Relaxed structures from a DFT study of RuO4 adsorbed on β-Si3N4(0001) with 6.0 NH2 and 6.0 NH per nm²

They can include metastable forms and reference structures, such as a clean host or a free molecule. Learned potentials proposed many of the starting structures, and made any amorphous part.

A slab (H45N69O4RuSi45), relaxed in r2SCAN+rVV10 with the first 60 atoms held:
164
Lattice="13.1581 0 0 -6.5791 11.3953 0 0 0 26" pbc="T T F"
H 10.907 0.976 5
H 6.859 1.361 5
H 1.971 1.461 5
H 4.328 4.775 5
H 0.28 5.159 5
H 8.55 5.26 5
H -2.251 8.573 5
H 6.859 8.957 5
H 1.971 9.058 5
H 4.546 1.866 5.36
H -0.657 2.727 5.36
H 9.268 3.005 5.359
H -2.033 5.664 5.36
H 5.922 6.525 5.36
H 2.689 6.803 5.359
H 4.546 9.463 5.36
H -0.657 10.323 5.36
H -3.89 10.602 5.359
N 8.772 0 6.197
Si 10.487 0.212 6.197
Si 7.731 1.379 6.197
Si 1.52 2.207 6.197
N -0.203 2.392 6.197
N 4.609 2.426 6.197
N 8.752 2.779 6.197
N 2.193 3.798 6.197
Si 3.908 4.011 6.197
Si 1.152 5.177 6.197
Si 8.099 6.006 6.197
N -1.97 6.225 6.197
N 6.376 6.191 6.197
N 2.173 6.577 6.197
N -4.386 7.597 6.197
Si -2.672 7.809 6.197
Si 7.731 8.975 6.197
Si 1.52 9.804 6.197
N -0.203 9.989 6.197
N 4.609 10.023 6.197
N -4.406 10.375 6.197
N 4.386 0 7.649
N 10.985 1.02 7.649
N 1.97 1.372 7.649
N 6.782 1.406 7.649
Si 5.059 1.591 7.649
Si -1.152 2.42 7.649
Si 9.251 3.586 7.649
N -2.193 3.799 7.649
N 4.406 4.818 7.649
N 0.203 5.205 7.649
N 8.549 5.171 7.649
Si -1.52 5.389 7.649
Si 5.427 6.218 7.649
Si 2.672 7.384 7.649
N 4.386 7.597 7.649
N -2.173 8.617 7.649
N 1.97 8.969 7.649
N 6.782 9.003 7.649
Si 5.059 9.188 7.649
Si -1.152 10.017 7.649
Si -3.908 11.183 7.649
N 8.772 -0.001 9.127
Si 10.492 0.2 9.104
Si 7.738 1.389 9.104
Si 1.506 2.208 9.104
N -0.219 2.391 9.093
N 4.618 2.413 9.095
N 8.759 2.793 9.092
N 2.193 3.799 9.127
Si 3.914 3.999 9.106
Si 1.16 5.189 9.104
Si 8.085 6.008 9.104
N -1.961 6.212 9.093
N 6.359 6.189 9.094
N 2.181 6.591 9.094
N -4.386 7.597 9.127
Si -2.666 7.797 9.104
Si 7.738 8.987 9.105
Si 1.506 9.805 9.105
N -0.22 9.988 9.095
N 4.618 10.01 9.094
N -4.399 10.39 9.095
N 4.386 0 10.647
N 10.989 1.001 10.556
N 1.952 1.378 10.555
N 6.796 1.419 10.555
Si 5.077 1.586 10.561
Si -1.166 2.407 10.555
Si 9.246 3.605 10.555
N -2.193 3.799 10.64
N 4.41 4.801 10.558
N 0.218 5.218 10.556
N 8.531 5.176 10.555
Si -1.501 5.384 10.555
Si 5.415 6.206 10.56
Si 2.667 7.401 10.56
N 4.386 7.597 10.646
N -2.17 8.598 10.555
N 1.953 8.974 10.558
N 6.795 9.016 10.557
Si 5.076 9.184 10.56
Si -1.165 10.004 10.56
Si -3.913 11.201 10.56
N -0.159 2.422 11.931
N 4.567 2.455 11.938
N 8.756 2.725 11.931
N -2.017 6.249 11.931
N 6.423 6.219 11.938
N 2.174 6.522 11.938
N -0.157 10.012 11.937
N 4.561 10.049 11.938
N -4.41 10.324 11.937
Si 10.476 0.227 12.023
Si 7.726 1.364 12.019
Si 1.535 2.209 12.021
Si 3.899 4.025 12.026
Si 1.145 5.16 12.024
Si 8.117 6.008 12.023
Si -2.681 7.822 12.021
Si 7.722 8.961 12.026
Si 1.536 9.804 12.026
N 8.771 0 12.178
N 2.194 3.797 12.178
N -4.385 7.598 12.177
H 9.503 2.692 12.624
H -0.503 3.085 12.624
H -2.419 5.619 12.625
H 2.925 6.482 12.628
H 6.082 6.889 12.627
H 4.151 9.419 12.628
H 4.205 1.829 12.654
H -3.686 10.322 12.652
H -0.52 10.636 12.655
N 10.914 1.129 13.428
N 6.746 1.329 13.434
N 2.059 1.379 13.434
N 4.337 4.923 13.434
N 0.144 5.088 13.428
N 8.679 5.177 13.427
N -2.226 8.694 13.432
N 6.727 8.891 13.434
N 2.094 8.976 13.434
H 1.719 0.449 13.624
H 11.893 1.324 13.578
H 6.114 2.093 13.621
H 8.357 4.232 13.579
H 5.318 5.126 13.563
H -0.513 5.84 13.579
H 1.778 8.026 13.564
H -1.251 8.863 13.624
H 6.062 9.64 13.566
H 10.463 0.827 14.28
H 7.202 1.005 14.275
H 2.122 1.935 14.274
H 3.926 4.573 14.288
H 0.63 4.847 14.28
H 8.647 5.719 14.279
H -2.742 8.475 14.272
H 7.236 8.706 14.288
H 1.996 9.509 14.288
O 4.411 1.599 15.362
O -3.578 10.617 15.394
O -0.81 10.596 15.364
Ru 4.397 0.008 15.95
O 4.412 0.014 17.641

A slab (H45N69O4RuSi45), relaxed in r2SCAN+rVV10 with the first 60 atoms held:
164
Lattice="13.1581 0 0 -6.5791 11.3953 0 0 0 26" pbc="T T F"
H 10.907 0.976 5
H 6.859 1.361 5
H 1.971 1.461 5
H 4.328 4.775 5
H 0.28 5.159 5
H 8.55 5.26 5
H -2.251 8.573 5
H 6.859 8.957 5
H 1.971 9.058 5
H 4.546 1.866 5.36
H -0.657 2.727 5.36
H 9.268 3.005 5.359
H -2.033 5.664 5.36
H 5.922 6.525 5.36
H 2.689 6.803 5.359
H 4.546 9.463 5.36
H -0.657 10.323 5.36
H -3.89 10.602 5.359
N 8.772 0 6.197
Si 10.487 0.212 6.197
Si 7.731 1.379 6.197
Si 1.52 2.207 6.197
N -0.203 2.392 6.197
N 4.609 2.426 6.197
N 8.752 2.779 6.197
N 2.193 3.798 6.197
Si 3.908 4.011 6.197
Si 1.152 5.177 6.197
Si 8.099 6.006 6.197
N -1.97 6.225 6.197
N 6.376 6.191 6.197
N 2.173 6.577 6.197
N -4.386 7.597 6.197
Si -2.672 7.809 6.197
Si 7.731 8.975 6.197
Si 1.52 9.804 6.197
N -0.203 9.989 6.197
N 4.609 10.023 6.197
N -4.406 10.375 6.197
N 4.386 0 7.649
N 10.985 1.02 7.649
N 1.97 1.372 7.649
N 6.782 1.406 7.649
Si 5.059 1.591 7.649
Si -1.152 2.42 7.649
Si 9.251 3.586 7.649
N -2.193 3.799 7.649
N 4.406 4.818 7.649
N 0.203 5.205 7.649
N 8.549 5.171 7.649
Si -1.52 5.389 7.649
Si 5.427 6.218 7.649
Si 2.672 7.384 7.649
N 4.386 7.597 7.649
N -2.173 8.617 7.649
N 1.97 8.969 7.649
N 6.782 9.003 7.649
Si 5.059 9.188 7.649
Si -1.152 10.017 7.649
Si -3.908 11.183 7.649
N 8.771 0 9.13
Si 10.493 0.198 9.102
Si 7.737 1.39 9.103
Si 1.506 2.208 9.103
N -0.218 2.39 9.091
N 4.618 2.413 9.096
N 8.758 2.792 9.091
N 2.193 3.798 9.13
Si 3.914 3.998 9.105
Si 1.161 5.19 9.102
Si 8.083 6.008 9.102
N -1.961 6.213 9.091
N 6.358 6.19 9.096
N 2.182 6.592 9.096
N -4.386 7.598 9.13
Si -2.665 7.798 9.103
Si 7.738 8.988 9.104
Si 1.505 9.804 9.104
N -0.22 9.988 9.096
N 4.618 10.008 9.096
N -4.399 10.39 9.096
Si -1.169 2.407 10.548
Si 9.248 3.607 10.548
Si -1.501 5.381 10.548
N 4.386 0 10.645
N 10.992 0.999 10.555
N 1.948 1.377 10.56
N 6.797 1.423 10.56
Si 5.076 1.586 10.559
N -2.193 3.798 10.63
N 4.41 4.797 10.56
N 0.218 5.221 10.555
N 8.527 5.175 10.555
Si 5.414 6.205 10.56
Si 2.666 7.403 10.559
N 4.386 7.597 10.649
N -2.167 8.595 10.56
N 1.949 8.975 10.56
N 6.798 9.018 10.56
Si 5.078 9.183 10.559
Si -1.165 10.004 10.559
Si -3.912 11.2 10.559
N -0.167 2.437 11.926
N 4.556 2.447 11.941
N 8.772 2.724 11.926
N -2.027 6.234 11.926
N 6.42 6.216 11.94
N 2.173 6.526 11.94
N -0.159 10.024 11.941
N 4.565 10.049 11.94
N -4.398 10.319 11.941
Si 10.481 0.227 12.023
Si 7.739 1.369 12.017
Si 1.523 2.219 12.016
Si 3.895 4.022 12.027
Si 1.142 5.166 12.023
Si 8.114 6.003 12.023
Si -2.684 7.807 12.016
Si 7.727 8.959 12.026
Si 1.536 9.809 12.026
N 8.776 0.002 12.183
N 2.189 3.801 12.183
N 8.771 7.593 12.183
H 4.177 1.809 12.639
H 9.523 2.69 12.615
H -0.512 3.104 12.615
H -2.432 5.601 12.615
H 2.926 6.485 12.626
H 6.079 6.889 12.626
H 4.152 9.417 12.626
H -3.656 10.31 12.639
H -0.522 10.672 12.638
N 10.921 1.13 13.427
N 2.003 1.381 13.444
N 6.773 1.371 13.444
N 4.335 4.918 13.435
N 0.139 5.095 13.427
N 8.676 5.17 13.427
N -2.198 8.641 13.444
N 6.732 8.892 13.435
N 2.091 8.98 13.435
H 1.7 0.424 13.554
H 11.9 1.331 13.573
H 6.095 2.112 13.556
H 8.361 4.222 13.573
H 5.312 5.126 13.576
H -0.525 5.841 13.573
H 1.783 8.03 13.576
H -1.218 8.858 13.554
H 6.062 9.635 13.576
O -2.199 11.393 14.069
H 10.475 0.828 14.282
H 7.245 1.159 14.312
H 1.946 1.895 14.312
H 3.896 4.605 14.29
H 0.624 4.86 14.282
H 8.638 5.708 14.282
H -2.615 8.336 14.312
H 7.222 8.669 14.29
H 2.04 9.517 14.289
Ru -2.198 11.393 15.757
O 5.952 0.369 16.276
O 3.273 1.173 16.273
O -2.662 9.846 16.275
